Relaxed structures from a DFT study of In at the coincidence interface of Mo(001) with TiN(001)

They can include metastable forms and reference structures, such as a clean host or a free molecule. Learned potentials proposed many of the starting structures, and made any amorphous part.

A periodic cell (1 In and 127 Mo atoms), relaxed in r2SCAN:
128
Lattice="12.6031 0 0 0 12.6031 0 0 0 12.6031" pbc="T T T"
In 0 0.001 0
Mo 3.132 0.001 0.001
Mo 6.301 0.001 0
Mo -0.001 3.132 0
Mo 3.161 3.162 -0.001
Mo 6.301 3.151 0
Mo 9.441 3.162 0
Mo 0 6.302 0
Mo 3.15 6.302 -0.001
Mo 6.301 6.302 0
Mo 9.452 6.302 0
Mo 3.162 9.442 -0.001
Mo 9.442 9.442 0
Mo 0 9.472 -0.001
Mo 6.302 9.454 0
Mo 1.619 1.62 1.619
Mo 4.733 1.576 1.574
Mo 7.868 1.576 1.576
Mo 10.983 1.622 1.619
Mo 1.575 4.734 1.574
Mo 4.725 4.727 1.576
Mo 7.877 4.726 1.575
Mo 11.028 4.736 1.574
Mo 1.575 7.87 1.574
Mo 4.725 7.878 1.576
Mo 7.878 7.878 1.575
Mo 11.027 7.87 1.575
Mo 1.621 10.985 1.618
Mo 4.735 11.03 1.573
Mo 7.869 11.028 1.575
Mo 10.983 10.984 1.62
Mo 0 0.001 3.131
Mo 6.301 0.001 3.149
Mo 6.301 3.151 3.15
Mo 0 6.303 3.149
Mo 3.15 6.303 3.149
Mo 9.454 6.302 3.15
Mo 6.301 9.454 3.149
Mo 3.162 0 3.162
Mo 9.441 0.001 3.161
Mo 0 3.163 3.161
Mo 3.154 3.155 3.153
Mo 9.448 3.156 3.155
Mo 6.301 6.302 3.156
Mo 0 9.443 3.161
Mo 3.154 9.449 3.154
Mo 9.449 9.45 3.154
Mo 1.575 1.576 4.733
Mo 4.725 1.576 4.725
Mo 7.878 1.576 4.725
Mo 11.028 1.576 4.734
Mo 1.575 4.726 4.725
Mo 4.728 4.73 4.728
Mo 7.874 4.729 4.728
Mo 11.027 4.726 4.725
Mo 1.576 7.879 4.725
Mo 4.728 7.876 4.728
Mo 7.875 7.876 4.728
Mo 11.028 7.878 4.725
Mo 1.575 11.029 4.734
Mo 4.725 11.028 4.725
Mo 7.878 11.029 4.725
Mo 11.028 11.028 4.734
Mo 0 0.001 6.301
Mo 3.149 0 6.302
Mo 6.301 0 6.301
Mo 9.454 0.001 6.301
Mo 0 3.15 6.301
Mo 3.15 3.151 6.301
Mo 6.301 3.158 6.301
Mo 9.453 3.151 6.301
Mo 0 6.302 6.301
Mo 3.157 6.302 6.301
Mo 6.301 6.302 6.301
Mo 9.446 6.302 6.302
Mo 6.302 9.446 6.301
Mo 0 9.454 6.301
Mo 3.15 9.454 6.301
Mo 9.453 9.454 6.301
Mo 1.574 1.576 7.868
Mo 4.725 1.575 7.877
Mo 7.878 1.576 7.878
Mo 11.028 1.576 7.868
Mo 1.575 4.726 7.878
Mo 4.728 4.728 7.875
Mo 7.875 4.728 7.874
Mo 11.027 4.725 7.878
Mo 1.575 7.878 7.878
Mo 4.729 7.875 7.875
Mo 7.875 7.875 7.874
Mo 11.027 7.878 7.878
Mo 1.575 11.028 7.869
Mo 4.725 11.028 7.878
Mo 7.878 11.028 7.878
Mo 11.028 11.028 7.869
Mo 3.162 0 9.441
Mo 9.441 0.001 9.44
Mo -0.001 3.162 9.442
Mo 3.154 3.154 9.448
Mo 9.448 3.155 9.449
Mo 6.301 6.302 9.447
Mo -0.001 9.442 9.442
Mo 3.154 9.448 9.447
Mo 9.448 9.449 9.449
Mo 0 0 9.471
Mo 6.301 0.001 9.454
Mo 6.301 3.151 9.453
Mo -0.001 6.302 9.453
Mo 3.149 6.302 9.452
Mo 9.452 6.301 9.453
Mo 6.301 9.453 9.453
Mo 1.62 1.62 10.982
Mo 4.734 1.576 11.027
Mo 7.868 1.575 11.029
Mo 10.982 1.62 10.984
Mo 1.575 4.734 11.027
Mo 4.725 4.726 11.027
Mo 7.877 4.726 11.027
Mo 11.028 4.734 11.028
Mo 1.574 7.869 11.028
Mo 4.725 7.878 11.027
Mo 7.878 7.877 11.027
Mo 11.027 7.87 11.028
Mo 1.619 10.982 10.983
Mo 4.734 11.028 11.027
Mo 7.869 11.028 11.028
Mo 10.984 10.984 10.983
Mo 9.471 0.001 12.602

A periodic cell (1 In and 128 Mo atoms), relaxed in r2SCAN:
129
Lattice="12.6031 0 0 0 12.6031 0 0 0 12.6031" pbc="T T T"
Mo 6.433 0.043 -0.001
Mo 9.446 0.008 0.001
Mo 12.484 0.028 0.001
In 2.552 0.595 0
Mo 9.414 3.168 0.001
Mo 12.533 3.218 0.001
Mo 3.119 3.264 0.001
Mo 3.137 6.302 0.001
Mo 6.284 6.302 0
Mo 9.43 6.318 0
Mo 12.58 6.336 0.001
Mo 3.105 9.313 0.003
Mo 6.297 9.451 0
Mo 9.446 9.464 0.001
Mo 12.599 9.479 0.001
Mo 4.719 1.567 1.595
Mo 7.875 1.605 1.589
Mo 10.966 1.609 1.585
Mo 4.703 4.731 1.58
Mo 7.847 4.735 1.576
Mo 1.537 4.784 1.583
Mo 10.988 4.76 1.577
Mo 4.728 7.844 1.6
Mo 1.54 7.875 1.591
Mo 7.875 7.874 1.568
Mo 11.015 7.902 1.576
Mo 1.58 11.032 1.595
Mo 7.904 11.022 1.598
Mo 11.019 11.047 1.58
Mo 1.359 1.791 1.835
Mo 4.906 10.843 2.046
Mo 3.129 0.02 3.172
Mo 6.356 0.047 3.215
Mo 9.451 0.014 3.156
Mo 12.561 0.013 3.179
Mo 3.134 3.19 3.178
Mo 6.272 3.156 3.151
Mo 9.417 3.171 3.156
Mo 12.523 3.227 3.21
Mo 3.133 6.299 3.156
Mo 6.287 6.278 3.153
Mo 9.435 6.314 3.152
Mo 12.578 6.332 3.155
Mo 6.402 9.347 3.244
Mo 3.098 9.396 3.217
Mo 9.47 9.463 3.154
Mo 12.593 9.478 3.152
Mo 4.7 1.585 4.737
Mo 7.862 1.597 4.732
Mo 10.996 1.595 4.74
Mo 4.706 4.725 4.725
Mo 7.854 4.732 4.73
Mo 1.551 4.753 4.739
Mo 10.993 4.756 4.734
Mo 1.55 7.887 4.733
Mo 4.715 7.86 4.749
Mo 7.893 7.856 4.742
Mo 11.019 7.894 4.729
Mo 1.561 11.048 4.737
Mo 7.887 11.035 4.749
Mo 11.024 11.044 4.726
Mo 1.548 1.597 4.766
Mo 4.713 11.035 4.805
Mo 3.13 0.014 6.302
Mo 6.3 0.016 6.301
Mo 9.441 0.012 6.302
Mo 12.584 0.018 6.303
Mo 3.128 3.164 6.303
Mo 6.277 3.158 6.302
Mo 9.42 3.163 6.303
Mo 12.571 3.178 6.303
Mo 3.132 6.306 6.302
Mo 6.291 6.288 6.302
Mo 9.442 6.306 6.302
Mo 12.586 6.328 6.303
Mo 3.128 9.447 6.303
Mo 6.309 9.44 6.301
Mo 9.461 9.457 6.301
Mo 12.59 9.472 6.303
Mo 1.548 1.597 7.839
Mo 4.714 11.034 7.798
Mo 4.7 1.584 7.867
Mo 7.863 1.595 7.87
Mo 10.996 1.593 7.865
Mo 4.705 4.725 7.879
Mo 7.854 4.73 7.876
Mo 1.552 4.753 7.866
Mo 10.993 4.754 7.872
Mo 1.549 7.886 7.871
Mo 4.713 7.859 7.853
Mo 7.893 7.856 7.861
Mo 11.018 7.893 7.875
Mo 1.562 11.048 7.869
Mo 7.888 11.033 7.853
Mo 11.023 11.042 7.879
Mo 3.127 0.015 9.432
Mo 6.354 0.047 9.386
Mo 9.45 0.013 9.448
Mo 12.559 0.013 9.427
Mo 3.132 3.186 9.428
Mo 12.521 3.226 9.394
Mo 3.132 6.297 9.448
Mo 6.286 6.277 9.45
Mo 6.402 9.344 9.356
Mo 3.096 9.393 9.39
Mo 9.47 9.462 9.45
Mo 6.27 3.155 9.451
Mo 9.416 3.17 9.451
Mo 9.435 6.313 9.452
Mo 12.577 6.331 9.45
Mo 12.591 9.477 9.453
Mo 4.908 10.838 10.555
Mo 1.353 1.788 10.77
Mo 4.718 1.568 11.009
Mo 7.874 1.604 11.013
Mo 10.964 1.609 11.022
Mo 4.702 4.729 11.024
Mo 7.846 4.733 11.03
Mo 1.537 4.783 11.021
Mo 10.989 4.761 11.029
Mo 4.725 7.843 11.003
Mo 1.539 7.874 11.014
Mo 7.874 7.872 11.035
Mo 11.014 7.902 11.028
Mo 1.578 11.03 11.01
Mo 7.904 11.021 11.003
Mo 11.018 11.047 11.026
Mo 6.269 3.152 12.602
Mo 4.235 11.511 12.6

A periodic cell (1 In, 73 Mo, 36 N and 36 Ti atoms), relaxed in r2SCAN with the first 26 atoms held:
146
Lattice="6.3013 6.3013 0 -6.3013 6.3013 0 -0.3913 -0.3913 23.6406" pbc="T T T"
Ti 0.128 2.231 19.224
N -2.032 6.373 19.151
Ti 2.118 4.221 19.257
N -4.114 4.291 19.339
Ti 0.077 6.375 19.267
Ti -2.03 8.482 19.267
Ti 2.101 8.51 19.252
Ti 0.106 10.506 19.252
Ti -2.035 4.213 19.351
N 0.045 4.298 19.352
N 4.235 4.281 19.358
N 2.178 6.338 19.358
Ti -4.191 6.37 19.351
Ti 4.269 6.372 19.354
N 0.043 8.448 19.354
N -4.107 8.45 19.352
N 0.029 0.049 19.465
N -2.054 2.132 19.465
Mo -3.588 4.816 21.495
Mo -0.289 4.812 21.5
Mo 2.977 5.08 21.509
Mo -3.592 8.115 21.5
Mo -0.277 8.128 21.508
Mo -0.518 1.585 21.584
Mo 3.044 7.966 21.555
Mo -0.438 11.449 21.555
Mo 0.067 2.17 0.987
Mo -3.089 5.317 0.974
Mo 0.053 5.319 0.967
Mo 3.193 5.297 0.975
Mo -3.084 8.458 0.969
Mo 0.047 8.452 0.972
Mo 3.19 8.468 0.989
Mo 0.064 11.596 0.989
Mo -1.522 3.743 2.521
Mo 1.632 3.735 2.512
Mo -4.664 6.883 2.521
Mo -1.519 6.886 2.494
Mo 1.623 6.882 2.513
Mo -1.522 10.029 2.514
Mo 1.629 10.033 2.521
Mo 4.779 6.883 2.567
Mo 0.055 2.161 4.113
Mo -3.096 5.309 4.13
Mo 0.053 5.318 4.12
Mo 3.202 5.306 4.129
Mo -3.089 8.459 4.122
Mo 0.052 8.459 4.144
Mo 3.196 8.46 4.129
Mo 0.055 11.601 4.128
Mo -1.528 3.739 5.665
Mo 1.636 3.741 5.662
Mo -4.668 6.878 5.664
Mo -1.521 6.886 5.675
Mo 1.629 6.884 5.679
Mo 4.771 6.876 5.679
Mo -1.521 10.035 5.68
Mo 1.627 10.033 5.681
Mo 0.054 2.159 7.187
Mo -3.096 5.31 7.268
Mo 0.054 5.34 7.268
Mo 3.203 5.307 7.264
Mo -3.066 8.46 7.269
Mo 0.052 8.458 7.285
Mo 3.174 8.46 7.267
Mo 0.054 11.58 7.268
Mo -1.405 3.62 8.738
Mo 1.515 3.62 8.739
Mo -4.787 6.999 8.736
Mo 4.895 7.001 8.742
Mo -1.627 6.778 8.831
Mo 1.736 6.777 8.832
Mo -1.63 10.144 8.835
Mo 1.738 10.14 8.83
In 0.052 8.46 10.226
Mo 0.056 2.159 10.572
Mo 0.059 5.606 10.592
Mo -2.804 8.462 10.59
Mo 2.904 8.459 10.599
Mo 0.057 11.311 10.596
Mo -2.179 4.387 11.008
Mo 2.287 4.393 11.009
Mo -4.021 6.229 11.01
Mo 4.132 6.233 11.016
N 0.057 6.338 12.806
N -2.067 8.462 12.804
N 2.181 8.459 12.821
N 0.055 10.586 12.824
N 0.054 2.158 12.9
Ti 0.055 0.11 12.978
Ti -1.994 2.159 12.978
Ti 2.106 2.163 12.981
Ti -4.203 4.201 13.005
Ti 0.059 4.209 12.979
N -2.045 4.261 13.028
N 2.159 4.262 13.036
N -4.144 6.36 13.029
Ti -1.985 6.419 12.992
Ti 2.101 6.417 13.002
N 4.257 6.36 13.042
Ti 0.057 8.461 12.982
Ti -1.987 10.505 13.001
N -2.046 6.359 15.044
Ti 0.06 6.36 15.047
Ti -2.043 8.465 15.046
N 0.059 8.463 15.04
N 0.057 0.056 15.092
N -2.048 2.16 15.09
Ti 0.055 2.159 15.131
N -4.142 4.263 15.073
Ti -2.044 4.258 15.051
N 0.056 4.264 15.077
Ti 2.158 4.261 15.07
N 4.258 4.264 15.074
Ti -4.147 6.359 15.051
N 2.161 6.362 15.074
Ti 4.259 6.362 15.071
N -4.14 8.46 15.077
Ti 2.158 8.462 15.071
Ti 0.056 10.563 15.072
Ti 0.045 8.45 17.148
N 0.057 2.161 17.192
N -2.044 4.249 17.209
Ti -4.124 4.281 17.19
Ti 0.038 4.28 17.202
N 2.158 4.262 17.187
Ti 4.257 4.291 17.209
N -4.156 6.361 17.209
Ti -2.052 6.353 17.19
N 0.065 6.361 17.183
Ti 2.186 6.361 17.208
N 4.262 6.366 17.229
Ti -4.126 8.443 17.201
N -2.044 8.47 17.182
N 2.162 8.463 17.186
N 0.058 10.566 17.186
Ti 0.04 0.06 17.252
Ti -2.044 2.143 17.253
Mo -1.913 6.493 22.938
Mo 1.24 3.344 22.986
Mo -1.909 3.367 23.024
Mo -5.039 6.495 23.023
Mo 1.22 6.498 22.981
Mo -1.907 9.626 22.983
Mo 1.231 9.634 22.991
Mo 4.383 6.487 23.172

A periodic cell (1 In, 73 Mo, 36 N and 36 Ti atoms), relaxed in r2SCAN with the first 26 atoms held:
146
Lattice="6.3013 6.3013 0 -6.3013 6.3013 0 -0.3913 -0.3913 23.6406" pbc="T T T"
Ti 0.128 2.231 19.224
N -2.032 6.373 19.151
Ti 2.118 4.221 19.257
N -4.114 4.291 19.339
Ti 0.077 6.375 19.267
Ti -2.03 8.482 19.267
Ti 2.101 8.51 19.252
Ti 0.106 10.506 19.252
Ti -2.035 4.213 19.351
N 0.045 4.298 19.352
N 4.235 4.281 19.358
N 2.178 6.338 19.358
Ti -4.191 6.37 19.351
Ti 4.269 6.372 19.354
N 0.043 8.448 19.354
N -4.107 8.45 19.352
N 0.029 0.049 19.465
N -2.054 2.132 19.465
Mo -3.588 4.816 21.495
Mo -0.289 4.812 21.5
Mo 2.977 5.08 21.509
Mo -3.592 8.115 21.5
Mo -0.277 8.128 21.508
Mo -0.518 1.585 21.584
Mo 3.044 7.966 21.555
Mo -0.438 11.449 21.555
Mo 0.067 2.159 0.979
Mo -3.088 5.307 0.963
Mo 0.054 5.312 0.961
Mo 3.194 5.285 0.965
Mo -3.082 8.447 0.961
Mo 0.047 8.442 0.96
Mo 3.189 8.458 0.983
Mo 0.065 11.584 0.981
Mo -1.522 3.727 2.507
Mo 1.633 3.719 2.499
Mo -4.664 6.867 2.51
Mo -1.519 6.87 2.488
Mo 1.624 6.867 2.504
Mo -1.521 10.013 2.507
Mo 1.629 10.019 2.516
Mo 4.781 6.867 2.557
Mo 0.057 2.142 4.091
Mo -3.096 5.289 4.106
Mo 0.055 5.296 4.113
Mo 3.205 5.287 4.106
Mo -3.089 8.44 4.109
Mo 0.054 8.44 4.113
Mo 3.198 8.44 4.118
Mo 0.056 11.583 4.116
Mo -1.528 3.714 5.634
Mo 1.639 3.716 5.633
Mo -4.669 6.852 5.644
Mo -1.522 6.855 5.656
Mo 1.632 6.854 5.658
Mo 4.775 6.851 5.66
Mo -1.52 10.015 5.671
Mo 1.629 10.012 5.674
Mo 0.055 2.123 7.161
Mo -3.103 5.285 7.249
Mo 0.056 5.298 7.242
Mo 3.215 5.283 7.246
Mo -3.061 8.436 7.249
Mo 0.053 8.426 7.22
Mo 3.171 8.436 7.249
Mo 0.056 11.539 7.256
Mo -1.453 3.554 8.698
Mo 1.565 3.553 8.7
Mo -4.802 6.966 8.73
Mo 4.915 6.967 8.735
Mo -1.669 6.764 8.785
Mo 1.782 6.762 8.782
Mo 1.689 10.076 8.848
Mo -1.578 10.077 8.85
Mo 0.057 8.376 9.974
In 0.057 5.4 10.402
Mo 0.053 2.095 10.517
Mo -2.637 8.444 10.706
Mo 2.747 8.44 10.709
Mo 0.059 11.133 10.677
Mo -2.347 4.309 10.986
Mo 2.465 4.314 10.988
Mo -4.047 6.229 11.003
Mo 4.163 6.234 11.011
Ti 0.061 8.496 12.645
N 0.056 2.174 12.884
N -2.053 8.456 12.853
N 2.171 8.455 12.867
N 0.057 10.582 12.864
Ti 0.057 0.125 12.992
Ti -1.979 2.168 12.991
Ti 2.092 2.171 12.993
Ti -4.195 4.213 13.028
N -2.045 4.269 13.014
Ti 0.061 4.258 12.986
N 2.162 4.27 13.022
N -4.148 6.365 13.028
Ti -1.956 6.4 12.999
N 0.06 6.406 13.021
Ti 2.078 6.399 13.008
N 4.265 6.366 13.041
Ti -1.992 10.517 13.026
Ti -2.034 4.262 15.045
N -2.046 6.365 15.048
Ti -2.016 8.466 15.046
N 0.06 8.477 15.047
N 0.058 0.059 15.097
N -2.051 2.166 15.092
Ti 0.058 2.168 15.126
N -4.136 4.267 15.082
N 0.057 4.271 15.08
Ti 2.15 4.265 15.064
N 4.255 4.268 15.083
Ti -4.152 6.369 15.053
Ti 0.063 6.396 15.101
N 2.164 6.367 15.078
Ti 4.267 6.372 15.072
N -4.131 8.466 15.079
Ti 2.133 8.465 15.071
Ti 0.059 10.549 15.089
Ti 0.04 0.061 17.25
Ti -2.046 2.146 17.248
N 0.056 2.163 17.193
Ti -4.124 4.282 17.188
N -2.044 4.252 17.209
Ti 0.038 4.28 17.209
N 2.159 4.265 17.186
Ti 4.259 4.292 17.204
N -4.155 6.364 17.211
Ti -2.053 6.358 17.196
N 0.065 6.369 17.207
Ti 2.189 6.366 17.214
N 4.264 6.37 17.231
Ti -4.124 8.447 17.198
N -2.041 8.473 17.185
Ti 0.046 8.456 17.208
N 2.161 8.466 17.187
N 0.059 10.568 17.19
Mo -1.913 6.486 22.935
Mo 1.24 3.34 22.979
Mo -1.909 3.364 23.018
Mo -5.038 6.491 23.018
Mo 1.221 6.492 22.976
Mo -1.907 9.621 22.979
Mo 1.232 9.63 22.989
Mo 4.383 6.481 23.168

A periodic cell (1 In, 73 Mo, 36 N and 36 Ti atoms), relaxed in r2SCAN with the first 26 atoms held:
146
Lattice="6.3013 6.3013 0 -6.3013 6.3013 0 -0.3913 -0.3913 23.6406" pbc="T T T"
Ti 0.128 2.231 19.224
N -2.032 6.373 19.151
Ti 2.118 4.221 19.257
N -4.114 4.291 19.339
Ti 0.077 6.375 19.267
Ti -2.03 8.482 19.267
Ti 2.101 8.51 19.252
Ti 0.106 10.506 19.252
Ti -2.035 4.213 19.351
N 0.045 4.298 19.352
N 4.235 4.281 19.358
N 2.178 6.338 19.358
Ti -4.191 6.37 19.351
Ti 4.269 6.372 19.354
N 0.043 8.448 19.354
N -4.107 8.45 19.352
N 0.029 0.049 19.465
N -2.054 2.132 19.465
Mo -3.588 4.816 21.495
Mo -0.289 4.812 21.5
Mo 2.977 5.08 21.509
Mo -3.592 8.115 21.5
Mo -0.277 8.128 21.508
Mo -0.518 1.585 21.584
Mo 3.044 7.966 21.555
Mo -0.438 11.449 21.555
Mo 0.078 2.171 0.978
Mo -3.078 5.318 0.964
Mo 0.063 5.321 0.961
Mo 3.203 5.295 0.966
Mo -3.072 8.458 0.962
Mo 0.058 8.452 0.961
Mo 3.199 8.469 0.984
Mo 0.073 11.595 0.983
Mo -1.506 3.744 2.508
Mo 1.647 3.735 2.502
Mo -4.649 6.885 2.51
Mo -1.505 6.887 2.492
Mo 1.638 6.884 2.505
Mo -1.507 10.029 2.51
Mo 1.644 10.035 2.514
Mo 4.795 6.883 2.555
Mo 0.074 2.161 4.09
Mo -3.077 5.311 4.106
Mo 0.073 5.318 4.11
Mo 3.222 5.306 4.106
Mo -3.071 8.46 4.109
Mo 0.071 8.459 4.114
Mo 3.216 8.462 4.122
Mo 0.074 11.603 4.118
Mo -1.503 3.743 5.635
Mo 1.66 3.739 5.643
Mo -4.643 6.881 5.644
Mo -1.501 6.885 5.669
Mo 1.659 6.884 5.66
Mo 4.796 6.875 5.651
Mo -1.501 10.037 5.672
Mo 1.657 10.035 5.664
Mo 0.09 2.161 7.16
Mo -3.071 5.322 7.248
Mo 3.228 5.298 7.245
Mo 0.081 8.459 7.221
Mo 3.215 8.46 7.241
Mo 0.077 5.345 7.25
Mo -3.025 8.462 7.257
Mo 0.077 11.577 7.25
Mo 1.547 3.603 8.731
Mo -1.34 3.667 8.7
Mo -4.753 7.02 8.73
Mo 4.964 6.953 8.704
Mo 1.754 6.73 8.785
Mo 1.758 10.194 8.786
Mo -1.56 6.83 8.856
Mo -1.564 10.095 8.855
Mo 0.151 8.464 9.964
In 3.114 8.461 10.404
Mo 0.11 2.158 10.521
Mo 0.083 5.769 10.711
Mo -2.633 8.466 10.665
Mo 0.076 11.158 10.709
Mo 2.288 4.362 11.005
Mo -2.094 4.558 10.988
Mo 4.207 6.064 10.997
Mo -4.017 6.259 11.003
Ti 0.029 8.465 12.64
N -2.062 8.463 12.843
N 0.039 2.158 12.887
N 0.065 6.352 12.852
N 0.063 10.574 12.867
Ti 0.049 0.126 12.991
Ti -2.044 2.161 12.982
Ti 2.095 2.163 12.995
Ti -4.18 4.177 13.009
Ti 0.052 4.194 12.993
N -2.05 4.264 13.015
N 2.156 4.258 13.037
N -4.147 6.366 13.028
Ti -1.994 6.415 13.015
Ti 2.123 6.446 13.01
N 4.252 6.36 13.029
N 2.12 8.46 13.038
Ti -1.995 10.514 13.027
Ti -2.046 4.25 15.045
Ti 0.06 6.387 15.046
N 0.045 8.464 15.048
N 0.052 0.051 15.093
N -2.052 2.161 15.094
Ti 0.053 2.162 15.125
N -4.145 4.266 15.078
N 0.05 4.273 15.08
Ti 2.147 4.256 15.071
N 4.256 4.27 15.083
Ti -4.155 6.366 15.052
N -2.048 6.355 15.053
N 2.157 6.362 15.078
Ti 4.257 6.371 15.065
N -4.14 8.461 15.083
Ti -2.027 8.467 15.064
Ti 2.122 8.464 15.122
Ti 0.058 10.539 15.071
Ti 0.037 0.059 17.248
N 0.054 2.161 17.193
N -2.047 4.25 17.209
Ti -4.128 4.283 17.196
Ti 0.035 4.28 17.199
N 2.156 4.263 17.189
Ti 4.257 4.288 17.204
N -4.158 6.361 17.212
Ti -2.053 6.356 17.189
N 0.063 6.364 17.185
Ti 2.183 6.363 17.213
N 4.26 6.368 17.227
Ti -4.127 8.442 17.2
N -2.044 8.47 17.187
Ti 0.039 8.451 17.208
N 2.156 8.463 17.21
N 0.056 10.565 17.187
Ti -2.044 2.144 17.26
Mo -1.908 6.493 22.939
Mo 1.248 3.345 22.982
Mo -1.904 3.368 23.018
Mo -5.033 6.496 23.018
Mo 1.224 6.498 22.978
Mo -1.902 9.628 22.981
Mo 1.237 9.636 22.99
Mo 4.386 6.487 23.166

A periodic cell (1 In, 73 Mo, 36 N and 36 Ti atoms), relaxed in r2SCAN with the first 26 atoms held:
146
Lattice="6.3013 6.3013 0 -6.3013 6.3013 0 -0.3913 -0.3913 23.6406" pbc="T T T"
Ti 0.128 2.231 19.224
N -2.032 6.373 19.151
Ti 2.118 4.221 19.257
N -4.114 4.291 19.339
Ti 0.077 6.375 19.267
Ti -2.03 8.482 19.267
Ti 2.101 8.51 19.252
Ti 0.106 10.506 19.252
Ti -2.035 4.213 19.351
N 0.045 4.298 19.352
N 4.235 4.281 19.358
N 2.178 6.338 19.358
Ti -4.191 6.37 19.351
Ti 4.269 6.372 19.354
N 0.043 8.448 19.354
N -4.107 8.45 19.352
N 0.029 0.049 19.465
N -2.054 2.132 19.465
Mo -3.588 4.816 21.495
Mo -0.289 4.812 21.5
Mo 2.977 5.08 21.509
Mo -3.592 8.115 21.5
Mo -0.277 8.128 21.508
Mo -0.518 1.585 21.584
Mo 3.044 7.966 21.555
Mo -0.438 11.449 21.555
Mo 0.069 2.172 0.983
Mo -3.087 5.318 0.968
Mo 0.056 5.324 0.962
Mo 3.195 5.298 0.971
Mo -3.079 8.459 0.963
Mo 0.049 8.454 0.961
Mo 3.191 8.47 0.984
Mo 0.066 11.596 0.984
Mo -1.519 3.745 2.506
Mo 1.635 3.738 2.496
Mo -4.661 6.885 2.505
Mo -1.516 6.888 2.494
Mo 1.626 6.886 2.512
Mo -1.519 10.03 2.512
Mo 1.632 10.036 2.521
Mo 4.781 6.884 2.552
Mo 0.059 2.163 4.105
Mo -3.092 5.313 4.116
Mo 0.058 5.32 4.108
Mo 3.208 5.31 4.118
Mo -3.085 8.462 4.108
Mo 0.057 8.461 4.112
Mo 3.2 8.463 4.117
Mo 0.059 11.605 4.117
Mo -1.522 3.742 5.631
Mo 1.639 3.743 5.626
Mo -4.664 6.882 5.63
Mo 4.777 6.881 5.647
Mo -1.517 6.889 5.679
Mo 1.635 6.888 5.681
Mo -1.516 10.039 5.682
Mo 1.632 10.037 5.684
Mo 0.06 2.163 7.193
Mo 0.056 8.461 7.228
Mo -3.089 5.315 7.255
Mo 3.21 5.311 7.252
Mo 0.059 5.354 7.259
Mo -3.051 8.464 7.257
Mo 3.169 8.464 7.258
Mo 0.06 11.574 7.259
Mo -1.465 3.689 8.64
Mo 1.588 3.69 8.635
Mo -4.715 6.937 8.638
Mo 4.831 6.937 8.644
Mo -1.582 6.824 8.873
Mo 1.7 6.818 8.87
Mo -1.588 10.106 8.871
Mo 1.706 10.108 8.869
Mo 0.064 8.47 9.998
In 0.063 2.165 10.576
Mo 0.061 5.629 10.585
Mo -2.789 8.464 10.573
Mo 2.892 8.46 10.583
Mo 0.057 11.301 10.578
Mo -2.189 4.4 10.99
Mo 2.3 4.407 10.994
Mo -4.005 6.213 10.992
Mo 4.118 6.219 10.999
Ti 0.06 8.461 12.59
N 0.059 6.344 12.823
N -2.06 8.462 12.819
N 2.177 8.459 12.839
N 0.056 10.58 12.841
Ti 0.058 0.113 13.014
Ti -1.989 2.161 13.015
N 0.053 2.156 13.024
Ti 2.104 2.163 13.016
Ti -4.209 4.195 13.004
Ti 0.059 4.206 13.017
N -2.05 4.268 13.016
N 2.166 4.268 13.025
N -4.137 6.355 13.016
Ti -1.978 6.427 12.99
Ti 2.097 6.425 13.005
N 4.253 6.356 13.029
Ti -1.978 10.498 13.002
Ti -2.039 4.255 15.043
Ti -4.149 6.363 15.043
N -2.045 6.36 15.04
N 0.059 8.463 15.033
N -2.057 2.16 15.106
N -4.14 4.264 15.071
N 0.056 4.277 15.092
Ti 2.154 4.256 15.061
N 4.259 4.265 15.072
N -6.244 6.347 15.106
Ti 0.06 6.389 15.051
N 2.162 6.362 15.072
Ti 4.265 6.366 15.061
N -4.127 8.46 15.091
Ti -2.013 8.465 15.051
Ti 2.129 8.464 15.078
Ti 0.058 10.534 15.078
Ti 0.058 2.162 15.165
Ti 0.042 0.054 17.249
Ti -2.05 2.144 17.25
N 0.056 2.16 17.215
Ti -4.126 4.279 17.184
N -2.045 4.25 17.212
Ti 0.039 4.287 17.2
N 2.16 4.263 17.189
Ti 4.26 4.288 17.203
N -4.154 6.36 17.212
Ti -2.051 6.355 17.188
N 0.065 6.366 17.182
Ti 2.183 6.364 17.202
N 4.262 6.366 17.23
Ti -4.119 8.443 17.199
Ti 0.046 8.449 17.204
N -2.038 8.47 17.182
N 2.158 8.463 17.185
N 0.059 10.562 17.185
Mo -1.911 6.494 22.939
Mo 1.242 3.345 22.979
Mo -1.908 3.369 23.017
Mo -5.037 6.497 23.017
Mo 1.223 6.498 22.981
Mo -1.906 9.628 22.981
Mo 1.233 9.637 22.993
Mo 4.384 6.488 23.165
